Relaxed structures from a DFT study of these cases:
- W on In's site with added H near the interface of amorphous Al2O3 on amorphous In3GaZn2O8
- W on In's site near the interface of amorphous Al2O3 on amorphous In3GaZn2O8

They can include metastable forms and reference structures, such as a clean host or a free molecule. Learned potentials proposed many of the starting structures, and made any amorphous part.

A periodic cell (Al52Ga10In29O158WZn20, charge +1, net moment 2 μB), relaxed in HSE06:
270
Lattice="11 0 0 0 11 0 0 0 26.1985" pbc="T T T"
O 7.516 9.473 0.24
O 0.311 10.062 0.199
In 8.237 3.534 0.386
O 5.525 7.174 0.594
In 2.569 3.767 0.651
Zn 6.907 0.226 0.824
Zn 3.572 0.369 0.758
O 9.213 5.195 1.015
Ga 5.728 5.298 1.047
O 5.977 3.201 1.15
In 3.458 7.47 1.078
O 1.301 7.714 1.14
In 9.359 9.097 1.074
O 3.856 5.231 1.413
In 0.078 6.015 1.4
Zn 0.043 2.451 1.605
O 9.173 2.288 1.722
O 3.244 9.691 1.714
O 3.285 2.054 1.924
Zn 1.31 9.717 1.947
O 1.029 4.009 2.273
O 9.405 7.52 2.423
O 5.823 0.141 2.458
O 0.848 0.814 2.549
O 8.813 10.532 2.555
Zn 8.437 5.752 2.709
In 5.336 2.156 2.799
O 6.497 5.674 2.773
O 3.912 7.289 3.132
Ga 10.292 0.135 3.449
Zn 4.125 5.211 3.417
Ga 2.321 1.55 3.473
Zn 8.835 2.752 3.544
In 4.271 9.496 3.518
O 0.516 6.519 3.604
O 0.195 9.472 3.628
O 7.133 1.984 3.986
O 9.401 4.534 4.03
Ga 10.166 7.763 4.123
O 4.705 3.542 4.215
Zn 2.265 7.127 4.19
O 6.107 8.94 4.216
In 7.236 10.711 4.167
O 3.483 0.355 4.304
In 0.617 4.457 4.317
O 10.025 1.51 4.589
In 6.412 6.921 4.611
O 2.648 5.321 4.839
O 1.753 2.599 4.884
O 8.522 7.176 5.049
O 2.867 8.736 5.122
Zn 1.121 9.555 5.369
O 8.784 10.21 5.617
In 6.286 2.91 5.657
O 6.807 5.041 5.749
O 10.834 8.138 5.922
O 6.259 0.482 5.981
Zn 4.273 0.493 6.073
In 8.93 5.04 6.061
In 3.128 3.888 6.162
O 0.068 4.881 6.295
O 5.226 7.041 6.388
In 9.166 1.107 6.459
Zn 1.214 1.596 6.542
O 4.476 2.384 6.619
O 8.124 3 6.756
In 3.77 8.284 6.94
In 8.858 8.457 6.861
O 1.321 10.646 6.911
Zn 0.357 6.6 7.061
Zn 5.855 5.524 7.408
O 10.652 1.936 7.54
O 2.12 2.908 7.741
O 9.341 6.48 7.679
O 4.326 10.156 7.703
O 1.871 7.755 7.924
In 6.448 10.852 7.983
O 7.269 8.894 8.143
O 4.204 4.749 8.183
Ga 0.993 9.48 8.262
O 8.372 0.631 8.368
In 3.986 2.592 8.716
O 5.961 1.811 8.846
In 7.808 2.814 8.867
O 10.245 9.164 8.853
In 0.388 3.039 9.092
O 6.835 4.891 9.052
Zn 8.662 5.631 9.274
O 9.482 3.878 9.709
Zn 2.141 7.482 9.903
O 1.89 9.595 9.902
In 4.003 10.132 9.902
O 3.239 1.063 9.956
In 9.31 0.102 10.12
O 4.768 8.087 10.123
In 6.819 8.522 10.139
In 4.93 5.132 10.162
O 6.087 10.504 10.272
O 10.881 1.359 10.392
O 1.835 3.728 10.421
Ga 10.127 8.054 10.388
O 8.441 7.199 10.522
Zn 1.512 0.451 10.658
O 0.447 6.844 10.674
O 4.629 3.18 10.755
Zn 6.004 1.563 10.894
O 8.003 1.693 10.858
O 3.199 6.376 11.107
O 9.82 9.523 11.54
Ga 3.003 2.744 11.593
O 5.785 6.17 11.77
In 9.287 2.903 11.873
In 1.402 5.256 11.868
W 4.516 7.548 12.142
O 3.744 9.525 12.12
Zn 7.836 6.291 12.23
O 2.13 1.262 12.353
O 10.904 3.893 12.5
O 6.175 8.576 12.507
O 5.352 1.274 12.728
O 8.073 4.471 12.691
O 2.9 4.086 12.863
Zn 5.51 10.408 12.851
O 10.04 1.374 13.339
Ga 9.905 8.988 13.316
O 8.643 7.611 13.486
Ga 0.852 1.483 13.627
In 2.358 9.582 13.588
O 0.636 8.379 13.713
O 3.767 7.412 13.763
O 0.836 5.688 13.977
Ga 5.927 2.073 14.237
Al 10.972 4.201 14.219
O 5.745 3.904 14.31
Zn 3.936 4.516 14.309
Al 7.592 4.174 14.354
O 7.735 2.379 14.535
In 7.103 8.436 14.582
O 1.294 10.978 14.617
O 6.325 10.341 14.676
O 0.964 2.881 14.798
O 9.425 9.914 14.847
Al 0.711 7.09 14.938
O 9.478 4.451 15.158
In 9.196 1.062 15.251
O 7.323 5.697 15.377
O 3.035 9.283 15.563
O 5.269 1.531 15.93
O 4.073 5.758 15.88
O 10.204 7.246 15.869
Al 3.676 7.603 15.903
O 5.621 7.652 15.925
Al 8.979 5.965 16.032
O 1.97 6.854 16.103
Al 6.163 0.021 16.286
O 3.034 3.511 16.312
Al 9.757 8.953 16.328
Al 1.856 10.48 16.278
Al 5.791 5.809 16.391
Al 1.267 2.625 16.567
O 8.078 8.423 16.617
O 10.418 2.036 16.73
Al 2.391 5.167 16.677
O 7.839 0.359 16.785
O 2.106 1.107 16.867
O 0.305 9.682 16.923
Al 4.553 2.835 16.96
O 0.657 4.332 17.018
O 5.748 4.154 17.226
Al 9.789 3.582 17.362
O 5.49 9.807 17.374
Al 6.543 8.248 17.496
O 8.889 5.16 17.599
O 8.053 2.867 17.812
O 3.833 7.745 17.838
O 6.6 6.401 17.96
Al 7.263 4.421 18.137
O 2.606 10.205 18.143
Al 7.917 1.211 18.335
O 2.536 5.321 18.425
Al 4.107 9.385 18.37
O 4.217 2.01 18.455
Al 2.55 1.113 18.699
O 1.439 2.58 18.73
Al 0.833 9.611 18.661
Al 2.7 6.961 18.96
Al 1.093 4.383 19.064
O 6.469 0.597 19.157
O 10.218 3.5 19.161
O 1.322 8 19.156
O 6.8 8.54 19.245
O 9.338 0.875 19.342
O 10.147 9.103 19.255
O 0.033 5.769 19.438
O 0.825 0.216 19.507
Al 10.893 1.85 19.483
Al 7.191 6.804 19.697
O 7.476 4.748 19.876
Al 9.424 5.051 19.924
Al 10.645 7.448 19.904
Al 5.073 1.544 19.97
O 8.906 6.82 20.01
O 4.513 9.363 20.139
Al 6.363 9.997 20.298
Al 9.457 10.354 20.252
O 3.342 0.868 20.38
O 3.426 6.786 20.547
O 1.827 4.317 20.875
O 5.914 6.402 20.878
O 5.89 2.845 20.969
O 7.955 10.224 21.064
O 0.45 1.91 21.22
Al 6.107 4.646 21.332
Al 4.812 7.772 21.314
Al 0.946 0.201 21.435
O 5.55 0.377 21.378
O 2.056 9.829 21.53
Al 3.774 10.484 21.485
O 9.808 4.654 21.611
Al 2.918 5.503 21.637
O 0.119 7.45 21.614
O 10.404 10.418 21.708
O 6.146 8.812 21.954
Al 1.343 3.11 22.066
O 4.332 4.583 22.213
Al 6.484 1.693 22.31
Al 1.665 8.168 22.384
Al 0.072 5.773 22.506
O 3.592 8.292 22.574
O 8.14 2.308 22.69
Al 7.525 9.6 22.657
O 7.15 4.862 22.834
O 1.851 6.313 22.781
O 2.725 2.426 22.997
Al 8.794 4.117 22.966
O 0.599 4.053 23.31
O 3.948 10.932 23.285
O 0.981 0.425 23.403
Al 10.425 10.02 23.41
Al 4.11 3.4 23.515
O 8.949 8.922 23.459
O 6.99 0.1 23.556
O 5.549 2.384 23.69
O 9.775 5.905 23.744
Al 2.607 0.867 23.861
O 0.704 8.816 23.852
O 4.97 6.461 24.057
Al 6.508 5.773 24.232
Al 4.095 7.919 24.206
Al 8.52 1.531 24.26
Al 5.375 10.821 24.343
Al 9.205 7.397 24.401
O 9.802 0.335 24.546
O 9.314 3.374 24.593
O 7.508 7.133 24.822
O 5.333 9.114 24.803
Al 0.051 3.83 24.948
O 3.978 3.388 25.298
O 2.765 8.042 25.337
Al 0.491 0.598 25.352
O 2.306 0.614 25.534
O 7.433 1.801 25.65
Al 5.658 2.586 25.596
O 6.557 4.631 25.585
Al 0.965 8.411 25.617
O 5.162 0.766 25.835
O 0.409 2.315 25.847
O 10.21 7.776 25.793
Al 6.495 8.22 25.802
O 0.991 4.922 25.964

A periodic cell (Al52Ga10HIn29O158WZn20, charge +2), relaxed in r2SCAN:
271
Lattice="11 0 0 0 11 0 0 0 26.1985" pbc="T T T"
O 0.352 10.114 0.212
In 8.281 3.513 0.335
O 7.533 9.464 0.262
In 2.542 3.771 0.606
O 5.564 7.133 0.608
Zn 6.888 0.216 0.815
Zn 3.569 0.372 0.772
Ga 5.737 5.25 1.046
O 9.245 5.188 0.994
In 3.495 7.463 1.105
In 9.399 9.147 1.095
O 5.973 3.202 1.153
O 1.349 7.769 1.184
O 3.856 5.222 1.423
In 0.098 6.074 1.409
Zn 0.049 2.504 1.577
O 9.188 2.26 1.702
O 3.285 9.7 1.735
O 3.3 2.072 1.915
Zn 1.349 9.741 1.952
O 1.048 4.026 2.28
O 9.436 7.517 2.429
O 5.832 0.126 2.46
O 0.864 0.851 2.524
O 8.849 10.552 2.582
Zn 8.455 5.746 2.676
In 5.33 2.149 2.792
O 6.525 5.631 2.771
O 3.972 7.284 3.176
Ga 10.344 0.169 3.446
Zn 4.113 5.198 3.408
Ga 2.326 1.583 3.451
Zn 8.87 2.78 3.506
O 0.577 6.559 3.639
O 0.239 9.499 3.633
In 4.306 9.503 3.553
O 7.171 2.009 3.926
O 9.438 4.549 4.014
Ga 10.197 7.777 4.124
In 7.275 10.728 4.128
O 4.686 3.535 4.236
O 6.159 8.953 4.232
O 3.487 0.384 4.288
In 0.642 4.48 4.315
Zn 2.329 7.158 4.267
O 10.049 1.54 4.593
In 6.407 6.914 4.554
O 2.663 5.331 4.849
O 1.765 2.606 4.888
O 8.539 7.166 5.043
O 2.967 8.742 5.224
Zn 1.203 9.541 5.346
In 6.329 2.9 5.614
O 8.779 10.206 5.636
O 6.842 5.013 5.697
O 6.283 0.538 5.915
O 10.854 8.162 5.914
Zn 4.259 0.539 6.037
In 8.952 5.056 6.044
In 3.167 3.865 6.13
O 0.091 4.866 6.323
O 5.239 7.008 6.334
In 9.191 1.095 6.451
Zn 1.203 1.6 6.513
O 4.541 2.399 6.655
O 8.143 2.974 6.766
In 8.873 8.442 6.838
O 1.309 10.671 6.869
Zn 0.404 6.604 7.034
In 3.879 8.287 7.107
Zn 5.858 5.487 7.316
O 10.664 1.889 7.58
O 4.341 10.336 7.648
O 2.136 2.881 7.728
O 9.366 6.487 7.671
O 1.799 7.78 7.883
In 6.454 10.831 7.878
O 7.187 8.85 8.051
O 4.212 4.743 8.157
Ga 0.965 9.496 8.204
O 8.357 0.58 8.365
In 3.992 2.576 8.716
O 10.216 9.199 8.823
O 5.94 1.673 8.947
In 7.804 2.758 8.858
O 6.877 4.841 8.953
In 0.405 3.057 9.082
Zn 8.706 5.6 9.244
O 4.336 8.066 9.26
O 9.475 3.856 9.701
Zn 2.336 7.575 9.822
O 1.852 9.693 9.85
In 3.977 10.162 9.847
In 6.553 8.196 9.885
In 9.335 0.069 10.107
O 3.258 1.121 10.056
In 5.008 5.138 10.062
Ga 10.195 8.058 10.347
O 10.857 1.403 10.423
O 1.876 3.766 10.395
O 8.515 7.212 10.419
O 0.62 6.927 10.628
O 6.01 10.141 10.553
Zn 1.478 0.468 10.666
O 4.666 3.248 10.766
Zn 5.987 1.646 10.947
O 7.972 1.641 10.855
O 5.93 6.595 11.206
O 3.339 6.469 11.267
O 9.906 9.535 11.509
Ga 3.016 2.729 11.588
In 1.384 5.28 11.843
In 9.247 2.893 11.859
Zn 7.952 6.348 12.136
O 3.702 9.306 12.073
O 2.119 1.244 12.37
O 10.846 3.958 12.431
W 4.472 7.404 12.435
O 7.925 4.509 12.544
O 5.272 1.227 12.687
Zn 5.63 10.356 12.667
O 2.878 4.094 12.839
O 5.986 8.39 12.82
O 10.008 1.361 13.298
Ga 9.918 9.031 13.298
H 5.171 6.135 13.371
O 8.621 7.681 13.398
Ga 0.815 1.473 13.621
In 2.366 9.627 13.599
O 0.629 8.404 13.707
O 3.463 7.465 13.933
O 0.86 5.702 13.959
Ga 5.886 2.043 14.195
Al 10.949 4.23 14.156
O 5.693 3.875 14.255
Al 7.531 4.21 14.253
Zn 3.899 4.546 14.31
O 7.706 2.395 14.413
O 6.348 10.383 14.595
O 1.24 10.985 14.63
In 7.15 8.45 14.665
O 0.92 2.901 14.754
O 9.393 9.912 14.845
Al 0.703 7.108 14.929
O 9.403 4.508 14.952
In 9.137 1.077 15.225
O 7.271 5.734 15.316
O 3.018 9.338 15.603
O 10.155 7.248 15.815
O 5.225 1.53 15.892
O 4.032 5.774 15.895
Al 3.62 7.627 15.935
O 5.59 7.675 15.95
Al 8.957 5.927 15.954
Al 6.123 0.019 16.234
O 1.906 6.876 16.16
O 2.992 3.519 16.29
Al 9.748 8.953 16.339
Al 1.818 10.5 16.301
Al 5.763 5.832 16.383
Al 1.222 2.641 16.525
O 10.374 2.054 16.696
Al 2.349 5.177 16.685
O 8.06 8.464 16.66
O 7.791 0.376 16.764
O 2.054 1.131 16.875
Al 4.523 2.842 16.934
O 0.28 9.685 16.946
O 0.613 4.324 17.025
O 5.732 4.157 17.19
Al 9.757 3.546 17.448
O 5.466 9.83 17.365
O 8.857 5.117 17.508
Al 6.51 8.261 17.517
O 8.019 2.845 17.849
O 3.813 7.767 17.854
O 6.593 6.398 17.96
Al 7.242 4.418 18.123
O 2.578 10.226 18.164
Al 7.886 1.181 18.345
O 4.197 2.011 18.435
O 2.519 5.319 18.434
Al 4.088 9.413 18.382
Al 2.522 1.127 18.709
Al 0.814 9.609 18.691
O 1.403 2.581 18.776
Al 2.692 6.963 18.971
Al 1.097 4.379 19.103
O 6.447 0.569 19.181
O 10.17 3.486 19.225
O 1.308 7.992 19.176
O 6.791 8.543 19.259
O 10.132 9.091 19.287
O 9.315 0.858 19.353
O 0.799 0.212 19.547
Al 10.869 1.84 19.54
O 0.01 5.746 19.475
Al 7.189 6.805 19.698
O 7.479 4.741 19.87
Al 10.64 7.437 19.937
Al 5.05 1.533 19.954
Al 9.409 5.042 20.012
O 8.897 6.813 20.047
O 4.508 9.363 20.153
Al 6.358 9.988 20.328
Al 9.449 10.345 20.284
O 3.339 0.863 20.382
O 3.429 6.785 20.55
O 5.88 2.838 20.941
O 1.838 4.309 20.882
O 5.913 6.397 20.877
O 7.949 10.213 21.102
O 0.424 1.91 21.269
Al 6.091 4.643 21.316
Al 4.811 7.766 21.321
O 5.535 0.365 21.408
Al 0.931 0.198 21.476
Al 3.763 10.475 21.508
Al 2.931 5.498 21.64
O 0.129 7.431 21.646
O 2.047 9.828 21.55
O 9.773 4.666 21.708
O 10.393 10.408 21.748
O 6.153 8.789 21.975
Al 1.371 3.096 22.082
O 4.346 4.572 22.198
Al 6.438 1.692 22.274
Al 1.681 8.162 22.408
Al 0.122 5.766 22.572
O 3.61 8.302 22.587
O 8.124 2.189 22.667
Al 7.549 9.537 22.684
O 7.152 4.805 22.816
O 1.903 6.323 22.8
Al 8.721 3.921 22.917
O 2.762 2.395 22.975
O 0.673 4.066 23.316
O 3.946 10.906 23.324
O 0.984 0.425 23.441
Al 4.119 3.397 23.509
O 8.98 8.88 23.495
Al 10.447 9.999 23.451
O 7.022 0.038 23.623
O 5.563 2.374 23.683
Al 2.618 0.871 23.892
O 0.735 8.809 23.881
O 10.028 5.927 23.952
O 5.007 6.439 24.041
Al 8.399 1.328 24.242
Al 6.544 5.739 24.223
Al 4.119 7.89 24.213
Al 5.374 10.777 24.375
Al 9.274 7.378 24.476
O 9.794 0.304 24.581
O 9.283 3.413 24.556
O 7.56 7.083 24.841
O 5.366 9.072 24.824
Al 10.984 4.017 24.919
O 3.988 3.397 25.287
Al 0.478 0.683 25.369
O 2.802 8.044 25.357
O 2.301 0.712 25.574
Al 5.662 2.594 25.596
O 6.563 4.578 25.561
Al 1.01 8.439 25.646
O 7.423 1.767 25.662
O 5.154 0.759 25.843
O 0.387 2.43 25.82
Al 6.539 8.183 25.821
O 10.249 7.816 25.873
O 1.019 5.017 25.971

A periodic cell (Al52Ga10HIn29O158WZn20, charge +2), relaxed in r2SCAN:
271
Lattice="11 0 0 0 11 0 0 0 26.1985" pbc="T T T"
O 0.361 10.127 0.203
In 8.296 3.499 0.322
O 7.522 9.451 0.265
In 2.53 3.747 0.607
O 5.569 7.101 0.601
Zn 3.567 0.386 0.772
Zn 6.898 0.203 0.852
O 9.255 5.182 0.98
Ga 5.735 5.221 1.056
In 3.495 7.434 1.076
In 9.385 9.146 1.117
O 5.974 3.177 1.174
O 1.35 7.77 1.196
O 3.854 5.194 1.421
In 0.098 6.071 1.412
Zn 0.025 2.509 1.588
O 9.162 2.273 1.739
O 3.276 9.697 1.694
O 3.301 2.066 1.937
Zn 1.342 9.765 1.94
O 1.041 4.016 2.288
O 9.387 7.516 2.443
O 5.818 0.12 2.486
O 0.845 0.839 2.533
O 8.803 10.579 2.564
Zn 8.458 5.723 2.662
In 5.324 2.149 2.831
O 6.53 5.606 2.776
O 3.977 7.265 3.136
Ga 10.297 0.183 3.444
Zn 4.107 5.194 3.407
Ga 2.314 1.567 3.46
Zn 8.82 2.784 3.54
In 4.326 9.506 3.483
O 0.522 6.531 3.619
O 0.171 9.487 3.594
O 7.143 1.976 4.008
O 9.423 4.547 4.029
Zn 2.281 7.135 4.122
Ga 10.168 7.769 4.13
O 6.156 8.909 4.194
In 7.255 10.698 4.17
O 3.472 0.352 4.281
O 4.698 3.557 4.268
In 0.634 4.454 4.328
O 10.052 1.563 4.596
In 6.426 6.887 4.557
O 2.646 5.351 4.845
O 1.771 2.607 4.886
O 8.549 7.172 5.077
O 2.898 8.726 5.07
Zn 1.163 9.573 5.259
O 8.831 10.208 5.592
In 6.296 2.882 5.689
O 6.841 5.018 5.721
O 10.899 8.152 5.934
O 6.22 0.411 5.964
Zn 4.227 0.45 6.054
In 3.195 3.893 6.137
In 8.952 5.056 6.063
O 0.088 4.845 6.342
O 5.269 7.039 6.367
In 9.201 1.101 6.452
Zn 1.235 1.593 6.505
O 4.475 2.307 6.626
O 8.163 2.978 6.765
O 1.446 10.647 6.783
In 3.742 8.207 6.891
In 8.901 8.46 6.852
Zn 0.404 6.591 7.062
Zn 5.907 5.526 7.367
O 10.729 1.67 7.667
O 2.111 2.918 7.702
O 9.4 6.492 7.693
O 4.287 10.084 7.695
O 4.246 4.711 8.047
O 1.893 7.79 7.964
In 6.42 10.771 7.956
O 7.306 8.85 8.123
Ga 0.968 9.534 8.131
O 8.326 0.598 8.321
In 3.979 2.616 8.709
O 10.222 9.204 8.771
O 5.917 1.71 8.874
In 7.766 2.77 8.871
In 0.41 3.063 9.042
O 6.902 4.818 8.978
Zn 8.707 5.6 9.247
O 9.498 3.854 9.65
O 1.746 9.813 9.776
In 3.894 10.236 9.812
In 9.375 0.119 10.007
O 3.203 1.158 10.031
Zn 2.178 7.654 10.011
In 5.023 5.145 10.064
O 5.282 7.223 10.088
In 6.892 8.434 10.115
O 5.968 10.32 10.179
Ga 10.194 8.111 10.336
O 1.865 3.718 10.385
O 10.813 1.484 10.487
O 8.562 7.163 10.52
Zn 1.432 0.523 10.713
O 4.679 3.219 10.721
O 0.503 6.916 10.659
O 7.982 1.639 10.817
Zn 6 1.449 10.896
O 3.202 6.241 11.06
O 3.512 8.743 11.297
O 9.841 9.584 11.469
Ga 3.048 2.745 11.572
In 9.351 2.837 11.791
In 1.444 5.252 11.825
W 4.474 7.365 12.113
O 5.582 5.739 12.18
Zn 8.36 6.246 12.27
O 2.079 1.325 12.368
O 10.843 4.029 12.427
O 5.966 8.43 12.492
O 8.048 4.454 12.569
O 5.343 1.279 12.702
O 2.906 4.048 12.878
H 5.576 4.989 12.864
O 10.011 1.414 13.333
Ga 9.993 9.125 13.286
Zn 4.926 10.499 13.278
O 8.673 7.754 13.389
In 2.521 9.794 13.584
Ga 0.826 1.504 13.668
O 3.723 7.338 13.717
O 0.703 8.498 13.678
O 0.891 5.758 13.93
O 5.711 4.01 14.127
Al 10.975 4.292 14.145
Ga 5.922 2.158 14.171
Al 7.643 4.246 14.288
Zn 3.776 4.423 14.447
In 7.072 8.44 14.526
O 7.705 2.468 14.557
O 1.179 0.019 14.678
O 6.305 10.353 14.659
O 0.92 2.958 14.781
O 9.391 9.964 14.825
Al 0.751 7.182 14.882
O 9.444 4.595 14.966
In 9.156 1.097 15.247
O 7.297 5.777 15.298
O 2.937 9.263 15.675
O 10.203 7.298 15.788
O 5.246 1.578 15.864
O 4.039 5.781 15.908
O 5.579 7.689 15.915
Al 8.975 6.016 15.978
Al 3.621 7.625 15.981
O 1.919 6.857 16.136
Al 6.129 0.053 16.269
O 3.016 3.532 16.285
Al 9.734 8.982 16.297
Al 1.776 10.495 16.3
Al 5.775 5.845 16.356
Al 1.204 2.634 16.545
O 8.056 8.426 16.578
O 10.377 2.076 16.722
Al 2.333 5.186 16.711
O 7.802 0.383 16.786
O 2.061 1.133 16.892
Al 4.54 2.845 16.952
O 0.236 9.714 16.977
O 5.758 4.16 17.149
O 0.63 4.325 17.069
O 5.457 9.844 17.371
Al 9.765 3.572 17.47
O 8.865 5.144 17.504
Al 6.523 8.28 17.478
O 8.03 2.863 17.866
O 6.595 6.408 17.939
O 3.828 7.758 17.88
Al 7.251 4.439 18.113
O 2.567 10.232 18.201
Al 7.896 1.199 18.363
O 4.205 2.015 18.442
Al 4.079 9.415 18.385
O 2.525 5.322 18.454
Al 2.519 1.119 18.723
Al 0.802 9.614 18.707
O 1.408 2.58 18.8
Al 2.693 6.968 18.99
Al 1.097 4.382 19.121
O 6.451 0.577 19.186
O 10.172 3.497 19.248
O 1.303 7.992 19.178
O 6.808 8.556 19.23
O 10.133 9.094 19.327
O 9.313 0.873 19.38
O 0.009 5.749 19.502
O 0.787 0.216 19.575
Al 10.871 1.848 19.562
Al 7.188 6.82 19.683
O 7.477 4.75 19.865
Al 5.051 1.53 19.962
Al 9.406 5.05 20.04
Al 10.64 7.442 19.954
O 8.893 6.819 20.059
O 4.515 9.363 20.157
Al 6.364 9.985 20.323
Al 9.453 10.357 20.306
O 3.347 0.863 20.392
O 3.426 6.788 20.566
O 5.884 2.84 20.941
O 1.84 4.313 20.896
O 5.909 6.4 20.858
O 7.948 10.211 21.111
O 0.421 1.917 21.292
Al 6.09 4.65 21.309
Al 4.811 7.767 21.319
O 5.54 0.361 21.418
Al 0.926 0.203 21.499
Al 3.764 10.47 21.52
O 2.044 9.834 21.565
O 9.759 4.678 21.741
Al 2.937 5.498 21.652
O 0.135 7.428 21.662
O 10.386 10.418 21.776
O 6.162 8.773 21.968
Al 1.378 3.099 22.097
O 4.352 4.567 22.2
Al 6.426 1.698 22.271
Al 1.686 8.165 22.42
Al 0.141 5.769 22.587
O 3.619 8.314 22.589
O 8.117 2.156 22.687
Al 7.554 9.511 22.684
O 7.145 4.789 22.813
O 1.92 6.331 22.813
Al 8.703 3.885 22.918
O 2.773 2.395 22.976
O 0.689 4.075 23.326
O 3.946 10.905 23.34
O 0.988 0.432 23.461
Al 4.127 3.396 23.518
O 8.984 8.861 23.503
Al 10.446 9.989 23.471
O 7.022 10.995 23.645
O 5.567 2.365 23.69
Al 2.623 0.881 23.905
O 0.738 8.808 23.892
O 10.11 5.945 24.009
O 5.011 6.424 24.037
Al 8.354 1.249 24.244
Al 6.544 5.717 24.231
Al 4.118 7.873 24.21
Al 5.37 10.754 24.393
Al 9.286 7.37 24.498
O 9.788 0.293 24.59
O 9.274 3.476 24.56
O 7.57 7.058 24.844
O 5.362 9.048 24.832
Al 10.965 4.087 24.918
O 3.992 3.385 25.295
O 2.796 8.027 25.349
Al 0.471 0.71 25.37
O 2.296 0.769 25.59
Al 5.665 2.582 25.61
O 6.554 4.549 25.566
O 7.428 1.748 25.671
Al 1.008 8.444 25.658
O 0.349 2.458 25.828
Al 6.543 8.16 25.823
O 5.16 0.745 25.855
O 10.244 7.832 25.898
O 1.041 5.033 25.985
